Relaxed surfaces of GaSi2Be2N5 (P21)

Miller indices refer to the conventional cell with roughly a = 5.8 Å, b = 4.8 Å, c = 12.9 Å, beta = 96.5°. A slab's termination, or an adsorbate's site, needn't be the most stable one. Unless it was free, the lattice is the bulk crystal's, which may come from another functional.

A (102) slab (24 Be, 12 Ga, 60 N and 24 Si atoms), relaxed in r2SCAN with the first 44 atoms held:
120
Lattice="4.7779 0 0 0 18.3455 0 0 0 26.0868" pbc="T T F"
Be 0.021 3.65 10.961
N 2.975 3.679 10.969
Be 2.353 9.677 11.044
N 0.633 9.629 11.085
N 0.583 17.6 11.318
Be 2.395 17.605 11.281
Ga 4.756 11.377 11.382
N 2.843 11.346 11.462
Si 0.009 0.875 11.719
N 3.016 0.893 11.74
N 0.585 6.915 11.831
Be 2.407 6.91 11.809
Ga 2.373 14.732 12.135
N 0.462 14.822 12.074
Si 0.012 8.518 12.247
N 3.022 8.536 12.267
N 3.02 16.476 12.446
Si 4.744 16.448 12.475
Si 2.402 4.141 12.564
N 0.631 4.171 12.567
N 3.02 5.725 12.991
Si 0.013 5.755 12.993
N 0.631 11.766 13.112
Si 2.355 11.794 13.083
N 0.633 1.36 13.291
Si 2.401 1.378 13.311
Ga 4.762 13.509 13.422
N 2.851 13.42 13.484
Be 0.018 2.986 13.749
N 2.974 2.981 13.727
N 0.627 9.003 13.818
Si 2.398 9.021 13.839
N 0.454 16.896 14.096
N 2.972 10.642 14.239
Ga 2.367 16.864 14.176
Be 0.006 10.637 14.277
Be 4.742 0.219 14.514
N 3.022 0.267 14.473
N 0.586 6.217 14.589
Be 2.41 6.247 14.597
Be 0.021 7.874 15.035
N 2.975 7.904 15.043
Be 2.353 13.902 15.118
N 0.633 13.853 15.159
N 0.705 5.312 6.89
Be 2.265 5.544 7.177
Ga 4.676 6.883 7.347
N 2.854 7.087 7.346
N 0.704 13.4 7.322
Be 2.317 13.467 7.475
N 3.074 14.933 7.706
N 0.715 2.722 7.845
Si 4.751 14.851 7.776
Be 2.315 2.825 8.032
N 0.492 10.559 8
Si 0.073 4.287 8.092
Ga 2.318 10.452 8.132
N 3.056 4.317 8.184
N 3.049 12.177 8.242
Si 0.013 12.166 8.334
N 0.683 18.338 8.604
Si 2.309 0.055 8.816
N 3.09 1.537 8.819
Si 0.077 1.581 8.893
Si 2.378 7.545 8.93
N 0.648 7.526 8.969
Si 2.426 15.507 9.205
N 0.67 15.556 9.19
Ga 0.009 9.248 9.334
N 2.879 9.17 9.372
N 3.04 17.107 9.599
N 0.632 4.792 9.732
Be 0.057 17.137 9.669
Si 2.401 4.829 9.784
N 0.442 12.669 9.987
Ga 2.369 12.61 10.095
Be 0.023 6.405 10.213
N 2.98 6.433 10.158
N 3.015 14.381 10.371
N 0.587 2.004 10.534
Be 4.732 14.297 10.493
Be 2.372 2.098 10.656
N 0.575 3.452 15.371
Be 2.393 3.5 15.384
N 2.827 15.588 15.516
Ga 4.747 15.589 15.49
Si 0.002 5.075 15.776
N 3.008 5.09 15.804
N 0.574 11.103 15.851
Be 2.4 11.13 15.887
N 0.473 0.709 16.16
Ga 2.381 0.628 16.256
Si 4.773 12.687 16.303
N 3.009 12.755 16.26
Si 4.752 2.338 16.616
N 3.019 2.359 16.572
N 0.643 8.355 16.632
Si 2.414 8.353 16.667
N 3.026 9.923 17.038
Si 0.022 9.95 17.124
Si 2.395 16.009 17.217
N 0.649 16.032 17.286
N 0.648 5.573 17.359
Ga 4.693 17.744 17.414
Si 2.444 5.631 17.461
Be 4.688 7.118 17.492
N 2.867 17.648 17.529
N 3.079 7.179 17.688
N 0.643 13.236 17.863
Si 2.434 13.2 17.944
Be 4.67 14.711 18.065
N 0.452 2.804 18.188
Ga 2.272 3.019 18.209
N 3.065 14.804 18.186
Be 4.642 4.361 18.366
Be 2.273 10.677 18.459
N 3.083 4.583 18.644
N 0.675 10.504 18.558
Be 4.657 11.879 18.833
N 3.066 12.008 18.929

A (101) slab (24 Be, 12 Ga, 60 N and 24 Si atoms), relaxed in r2SCAN:
120
Lattice="4.7779 0 0 0 14.6967 0 0 0 29.9718" pbc="T T F"
N 0.704 7.81 6.866
N 0.697 5.024 7.127
Be 2.265 7.951 7.214
Be 2.318 5.005 7.352
Si 0.06 6.507 7.74
Ga 4.669 9.203 7.721
N 2.848 9.405 7.788
N 3.042 3.682 7.93
N 3.043 6.52 7.856
Si 4.65 3.904 8.043
Si 2.372 9.437 9.432
N 0.479 12.626 9.418
Be 2.418 3.64 9.493
N 0.633 6.562 9.477
Si 2.411 6.571 9.532
N 0.639 9.404 9.464
Ga 2.304 12.493 9.513
N 0.67 0.842 9.611
N 0.622 3.637 9.557
Be 2.284 0.874 9.755
N 3.036 14.11 10.113
Si 0.003 14.087 10.197
Be 0.015 7.988 10.342
N 2.974 8.035 10.333
N 2.867 10.882 10.308
Ga 4.774 10.976 10.259
Si 0.022 2.237 10.372
N 3.027 2.25 10.401
Be 0.028 5.184 10.4
N 2.992 5.18 10.406
N 0.435 14.058 11.93
N 0.629 2.31 12.028
Si 2.392 2.321 12.04
Si 2.409 5.179 12.049
Be 2.412 8.043 12.029
Ga 2.357 14.006 11.983
N 0.638 5.199 12.061
N 0.588 8.029 12.061
N 0.63 10.832 12.054
Be 2.347 10.887 12.054
N 3.014 0.893 12.785
Be 4.744 0.853 12.824
Ga 4.757 12.426 12.842
Be 0.023 3.737 12.881
N 2.978 3.742 12.859
Si 0.016 6.608 12.888
N 3.024 6.584 12.888
Si 0.013 9.456 12.886
N 3.022 9.474 12.915
N 2.838 12.383 12.906
N 0.457 0.879 14.528
N 0.588 6.602 14.549
N 0.627 9.488 14.532
Ga 2.367 0.767 14.557
N 0.584 3.754 14.591
Be 2.395 3.774 14.554
Be 2.413 6.631 14.562
Si 2.398 9.494 14.561
N 0.626 12.341 14.623
Si 2.351 12.37 14.599
N 3.015 2.356 15.349
Si 4.74 2.327 15.373
Si 0.009 5.203 15.41
N 3.016 5.208 15.44
Be 0.024 8.066 15.41
N 2.977 8.095 15.423
Be 0.006 10.923 15.418
N 2.973 10.943 15.381
N 2.846 13.818 15.444
Ga 4.756 13.929 15.414
N 0.449 2.314 17.066
Ga 2.368 2.271 17.13
N 0.633 5.222 17.057
Si 2.402 5.241 17.086
N 0.635 8.113 17.084
Si 2.405 8.089 17.084
N 0.589 10.955 17.113
Be 2.412 10.96 17.091
Be 2.355 13.844 17.148
N 0.625 13.804 17.187
Be 4.736 3.81 17.918
N 3.019 3.865 17.918
Be 0.023 6.654 17.942
N 2.977 6.668 17.911
Si 0.02 9.518 17.923
N 3.027 9.498 17.911
Si 0.003 12.376 17.932
N 3.018 12.387 17.944
N 2.824 0.639 18.042
Ga 4.746 0.69 17.989
N 0.585 6.662 19.639
Be 2.404 6.709 19.63
N 0.603 9.517 19.565
Be 2.417 9.513 19.571
N 0.638 12.447 19.57
Si 2.411 12.46 19.6
Ga 2.385 3.721 19.712
N 0.478 3.815 19.664
Si 2.392 0.609 19.775
N 0.647 0.587 19.859
Be 4.673 13.822 20.217
Si 0.022 8.125 20.44
N 3.01 11.059 20.415
N 3.059 13.854 20.361
Ga 4.693 2.204 20.459
N 3.028 5.292 20.508
Si 4.761 5.26 20.539
N 3.022 8.135 20.495
Be 0.029 11.057 20.479
N 2.868 2.071 20.554
Si 2.261 10.792 21.929
N 0.653 11.015 22.042
N 0.654 8.177 22.116
N 0.459 5.292 22.183
Si 2.449 8.189 22.232
Ga 2.28 5.494 22.25
Be 4.707 9.692 22.619
Be 4.654 6.746 22.758
N 3.086 9.673 22.844
N 3.093 6.886 23.105

A (102) slab (24 Be, 12 Ga, 60 N and 24 Si atoms), relaxed in r2SCAN:
120
Lattice="4.7779 0 0 0 18.3455 0 0 0 25.7231" pbc="T T F"
N 3.12 3.838 7.034
N 0.708 9.47 6.976
Be 4.567 3.967 7.319
Be 2.268 9.697 7.257
Ga 4.671 11.039 7.383
N 2.851 11.26 7.394
N 0.672 17.654 7.402
Be 2.287 17.707 7.565
N 3.045 0.777 7.87
Si 4.69 0.689 7.974
N 0.713 6.907 8.012
N 0.476 14.792 8.035
Be 2.329 6.977 8.205
Si 0.072 8.463 8.193
Ga 2.299 14.67 8.175
N 3.056 8.512 8.289
N 3.023 16.393 8.303
Si 4.766 16.39 8.387
Si 2.466 4.197 8.507
N 0.678 4.223 8.659
N 0.641 11.725 9.001
Si 2.372 11.736 8.965
Si 0.044 5.807 9.097
N 3.051 5.773 9.122
N 0.645 1.447 9.304
Si 2.417 1.462 9.346
Ga 4.77 13.443 9.323
N 2.867 13.375 9.396
N 2.978 3.025 9.795
Be 0.007 3.058 9.806
N 0.637 9.012 9.832
Si 2.41 9.025 9.875
N 0.417 16.891 10.051
Ga 2.348 16.858 10.136
Be 0.021 10.604 10.247
N 2.979 10.653 10.221
N 2.986 0.263 10.493
Be 4.703 0.191 10.579
N 0.605 6.224 10.71
Be 2.422 6.252 10.694
Be 0.042 7.884 11.067
N 2.989 7.911 11.084
N 0.629 13.83 11.074
Be 2.345 13.872 11.066
Be 2.392 3.511 11.401
Ga 4.748 15.567 11.407
N 0.578 3.491 11.466
N 2.828 15.57 11.482
Be 2.415 11.127 11.838
Si 0.01 5.114 11.883
N 3.019 5.116 11.909
N 0.592 11.129 11.87
Ga 2.349 0.626 12.234
N 0.438 0.711 12.162
Si 0.013 12.728 12.255
N 3.023 12.769 12.261
Si 4.727 2.34 12.601
N 3.003 2.354 12.587
N 0.642 8.388 12.671
Si 2.411 8.369 12.67
Si 0.022 9.976 13.053
N 3.031 9.957 13.052
N 0.614 15.992 13.136
Si 2.338 16.005 13.122
N 0.634 5.577 13.462
Si 2.402 5.618 13.468
Ga 4.738 17.72 13.489
N 2.826 17.635 13.561
N 0.631 13.23 13.814
Si 2.399 13.231 13.841
Be 0.026 7.219 13.885
N 2.98 7.217 13.853
N 0.439 2.776 14.241
Ga 2.359 2.779 14.316
Be 0.003 14.834 14.322
N 2.967 14.855 14.257
N 3.018 4.516 14.649
N 0.6 10.434 14.639
Be 4.734 4.473 14.657
Be 2.431 10.461 14.656
Be 0.033 12.094 15.029
N 2.994 12.121 15.013
Be 2.314 18.155 15.144
N 0.597 18.083 15.23
N 0.59 7.693 15.502
Be 2.41 7.742 15.476
Ga 4.737 1.488 15.587
N 2.806 1.454 15.673
Si 0.021 9.32 15.848
N 3.026 9.334 15.891
N 0.589 15.32 15.928
Be 2.396 15.288 15.917
N 0.478 4.97 16.327
Ga 2.381 4.902 16.4
Si 0.028 16.884 16.377
N 3.034 16.899 16.419
Si 2.433 12.539 16.626
N 0.663 12.573 16.601
N 3.03 6.621 16.722
Si 4.761 6.609 16.758
N 3.067 14.122 17.064
Si 0.077 14.149 17.217
Si 2.377 1.955 17.336
N 0.634 1.953 17.42
N 0.667 9.834 17.434
Ga 4.688 3.676 17.549
Si 2.461 9.883 17.53
Be 4.717 11.369 17.518
N 2.865 3.553 17.688
N 3.102 11.438 17.711
Si 2.301 17.657 17.749
N 0.656 17.568 17.853
Be 4.676 0.638 18.158
N 3.061 0.691 18.321
N 0.462 7.086 18.329
Ga 2.282 7.307 18.34
Be 2.178 14.378 18.404
Be 4.657 8.648 18.466
N 3.097 8.876 18.747
N 0.731 14.507 18.689

A (100) slab (16 Be, 8 Ga, 40 N and 16 Si atoms), relaxed in r2SCAN with the first 32 atoms held:
80
Lattice="4.7779 0 0 0 12.8186 0 0 0 25.2209" pbc="T T F"
N 0.454 1.305 10.429
Ga 2.367 1.23 10.471
N 2.843 12.186 10.698
Ga 4.756 12.261 10.656
N 0.627 8.88 11.027
Si 2.398 8.879 11.056
Be 0.021 7.234 11.25
N 2.975 7.252 11.275
N 0.633 3.986 11.593
Si 2.401 3.987 11.62
Be 4.742 2.328 11.812
N 3.022 2.391 11.811
N 0.631 11.461 12.239
Si 2.355 11.501 12.234
Be 0.006 9.849 12.421
N 2.972 9.877 12.395
N 0.631 6.616 12.821
Si 2.402 6.595 12.8
Be 0.018 4.95 12.98
N 2.974 4.96 12.96
Ga 2.373 1.553 13.37
N 0.462 1.662 13.38
N 2.851 12.501 13.577
Ga 4.762 12.61 13.587
N 0.585 9.203 13.997
Be 2.407 9.213 13.977
N 3.02 7.547 14.136
Si 0.013 7.568 14.157
Be 2.395 4.314 14.537
N 0.583 4.286 14.562
N 3.02 2.702 14.718
Si 4.744 2.662 14.723
N 0.678 5.871 7.122
N 3.092 4.285 7.233
Si 2.32 5.712 7.319
Be 4.671 4.426 7.42
N 0.491 0.951 7.534
Ga 2.315 0.713 7.597
N 2.849 11.773 7.658
Ga 4.653 11.991 7.759
Si 0.048 6.936 8.32
N 3.051 6.956 8.261
N 0.681 8.504 8.262
Be 2.296 8.436 8.438
Be 2.406 3.57 8.638
N 0.595 3.586 8.749
N 3.023 1.982 8.813
Si 4.757 1.955 8.845
N 0.632 11.101 9.243
Be 2.357 11.146 9.192
Si 0.03 9.498 9.484
N 3.035 9.494 9.529
N 0.577 6.231 9.882
Be 2.386 6.235 9.972
Si 0.009 4.601 10.087
N 3.017 4.612 10.116
Be 2.345 11.805 15.105
N 0.621 11.815 15.198
N 3.007 10.207 15.324
Si 4.777 10.198 15.319
N 0.61 6.917 15.666
Be 2.436 6.967 15.746
Si 0.031 5.314 15.891
N 3.044 5.297 15.921
N 0.462 1.999 16.301
Ga 2.392 1.939 16.436
N 2.868 0.1 16.626
Ga 0.005 0.144 16.655
Be 4.643 7.99 16.784
N 0.643 9.523 16.848
Si 2.442 9.421 16.874
N 3.071 7.889 16.952
Si 2.335 4.48 17.235
N 0.683 4.612 17.332
Be 4.666 3.156 17.43
N 3.1 3.123 17.781
Si 2.252 11.924 17.865
Be 4.702 10.603 17.987
N 3.082 10.511 18.098
N 0.655 12.072 18.208

A (10-1) slab (16 Be, 8 Ga, 40 N and 16 Si atoms), relaxed in r2SCAN with the first 28 atoms held:
80
Lattice="4.7779 0 0 0 13.4732 0 0 0 25.1323" pbc="T T F"
Si 0.013 5.923 10.905
N 3.02 5.913 10.877
N 0.631 10.263 10.86
Si 2.355 10.301 10.873
Si 0.009 3.109 11.489
N 3.016 3.096 11.514
N 0.585 7.466 11.468
Be 2.407 7.484 11.454
N 0.586 4.671 11.996
Be 2.41 4.676 12.026
Be 4.742 0.297 12.07
N 3.022 0.354 12.097
N 2.851 10.622 12.517
N 0.633 1.886 12.591
Si 2.401 1.876 12.615
Ga 4.762 10.715 12.572
Si 0.012 7.764 13.097
N 3.022 7.753 13.122
Ga 2.373 12.397 13.14
N 0.462 12.491 13.195
N 0.633 9.285 13.615
Be 2.353 9.343 13.642
Be 0.021 4.963 13.687
N 2.975 4.969 13.717
N 2.974 2.173 14.244
N 0.627 6.543 14.198
Si 2.398 6.531 14.223
Be 0.018 2.155 14.258
N 2.859 12.538 6.858
Ga 4.656 12.706 7.027
Ga 2.332 0.692 7.565
N 0.506 0.907 7.603
N 3.061 9.675 7.681
Si 4.691 9.704 7.851
N 0.67 11.202 7.919
Be 2.387 11.266 7.911
N 3.083 6.868 8.28
Be 4.686 6.874 8.46
N 0.684 8.39 8.571
Si 2.454 8.377 8.665
N 3.067 4.05 8.795
Be 4.635 4.095 9.002
N 3.032 1.301 9.2
Si 4.761 1.288 9.217
Si 2.458 5.542 9.212
N 0.657 5.624 9.281
Be 2.421 2.873 9.745
N 0.598 2.786 9.841
N 2.847 11.591 9.787
Ga 4.763 11.711 9.773
N 2.968 8.768 10.342
Ga 2.384 13.395 10.358
N 0.46 13.468 10.354
Be 4.738 8.727 10.459
N 0.615 3.711 14.779
Si 2.375 3.724 14.776
Si 4.74 12.805 14.839
N 3.004 12.81 14.895
Be 2.351 0.901 15.265
N 0.573 0.868 15.363
Ga 0.001 9.707 15.438
N 2.863 9.664 15.403
N 2.996 6.85 15.89
N 0.458 11.524 15.955
Be 0.026 6.814 16.099
Ga 2.377 11.398 16.087
Si 2.21 8.314 16.211
N 3.037 4.024 16.4
Si 0.059 4.093 16.461
N 0.625 8.361 16.578
Be 2.235 5.516 16.717
N 0.677 5.571 16.901
Si 0.066 1.284 17.041
N 3.075 1.276 17.162
Be 2.301 2.773 17.239
N 0.697 2.791 17.401
Be 4.675 12.101 17.47
N 3.111 11.926 17.779
Si 2.345 13.385 17.872
N 0.697 13.453 17.999

A (10-3) slab (24 Be, 12 Ga, 60 N and 24 Si atoms), relaxed in r2SCAN:
120
Lattice="4.7779 0 0 0 20.5575 0 0 0 24.8842" pbc="T T F"
Be 4.663 5.436 7.141
N 3.085 5.603 7.053
N 0.69 4.038 7.302
Be 2.276 4.253 7.428
N 3.087 13.83 7.452
N 0.465 12.05 7.696
Ga 2.285 12.198 7.687
Be 4.642 13.565 7.702
N 3.11 0.629 7.973
N 2.869 8.412 7.958
Si 2.414 6.711 8.084
N 0.668 6.764 8.067
Ga 4.695 8.444 8.072
Be 4.733 0.599 8.16
N 0.69 19.638 8.243
Si 2.332 19.805 8.41
Si 0.049 3.407 8.694
N 0.673 14.723 8.736
Si 2.445 14.712 8.73
N 3.059 16.315 8.728
N 3.055 3.345 8.817
Si 4.682 16.199 8.945
N 0.661 1.753 9.097
Si 2.427 1.79 9.117
Si 4.749 11.342 9.171
N 3.016 11.386 9.228
Ga 2.377 9.583 9.344
N 0.465 9.693 9.424
N 3.059 18.915 9.653
Si 0.039 18.977 9.695
N 2.84 6.141 9.772
Ga 4.762 6.153 9.8
N 0.644 17.347 9.915
Be 2.43 17.332 9.944
N 0.63 4.397 10.041
Be 2.354 4.457 10.077
N 2.956 14.052 10.336
Be 4.76 13.945 10.413
Be 2.383 12.355 10.547
N 0.566 12.322 10.55
Be 0.003 1.14 10.708
N 2.967 1.129 10.707
Be 4.725 8.994 11.034
N 0.587 19.961 11.007
N 3.01 9.076 11.083
Be 2.39 20.072 11.072
Ga 2.369 7.273 11.216
N 0.449 7.348 11.32
N 2.975 16.681 11.519
Be 4.777 16.684 11.564
N 2.838 3.795 11.709
Ga 4.752 3.885 11.72
N 0.612 15.027 11.7
Si 2.392 15.034 11.659
N 0.623 2.104 11.953
Si 2.35 2.153 12.002
N 3.003 11.692 12.103
Si 4.776 11.694 12.085
Si 2.391 10.048 12.334
N 0.624 10.085 12.349
N 3.013 19.336 12.535
Si 0.002 19.373 12.55
N 0.614 17.729 12.782
Si 2.387 17.728 12.8
Si 4.739 6.711 12.882
N 3.012 6.76 12.931
Ga 2.363 4.979 13.164
N 0.449 5.069 13.176
Si 0.003 14.388 13.225
N 3.001 14.394 13.184
Be 2.388 12.737 13.32
N 0.586 12.741 13.365
N 2.838 1.516 13.564
Ga 4.758 1.59 13.669
Be 0.001 9.35 13.812
N 0.621 20.345 13.801
N 2.976 9.461 13.877
Be 2.336 20.427 13.851
N 0.578 7.735 14.178
Be 2.391 7.724 14.177
N 2.955 17.1 14.334
Be 4.772 17.066 14.337
N 0.567 15.369 14.549
Be 2.371 15.477 14.471
Be 4.743 4.407 14.807
N 3.019 4.466 14.843
Be 0.041 12.089 14.94
N 3.033 12.075 14.969
N 0.451 2.723 15.112
Ga 2.373 2.711 15.084
Si 2.428 10.444 15.189
N 0.67 10.506 15.232
N 2.854 19.728 15.46
Ga 4.766 19.838 15.54
N 0.627 18.036 15.656
Si 2.36 18.08 15.713
Si 0.038 7.073 15.767
N 3.05 7.111 15.787
Si 2.293 13.223 15.939
N 0.666 5.519 16.067
N 3.062 14.699 16.149
Si 2.438 5.457 16.19
N 0.67 13.106 16.156
Si 0.056 14.709 16.154
Si 4.721 9.617 16.475
N 3.079 9.783 16.642
Be 2.344 8.265 16.725
Ga 2.306 0.42 16.812
N 3.057 2.1 16.818
Si 0.025 2.153 16.8
N 0.48 0.452 16.926
N 0.721 8.234 16.911
Be 2.253 15.856 17.182
Ga 4.674 17.223 17.197
N 2.854 17.371 17.189
N 0.698 15.591 17.432
Be 4.665 4.611 17.456
N 3.079 4.826 17.583
Be 2.274 3.428 17.744
N 0.697 3.261 17.831
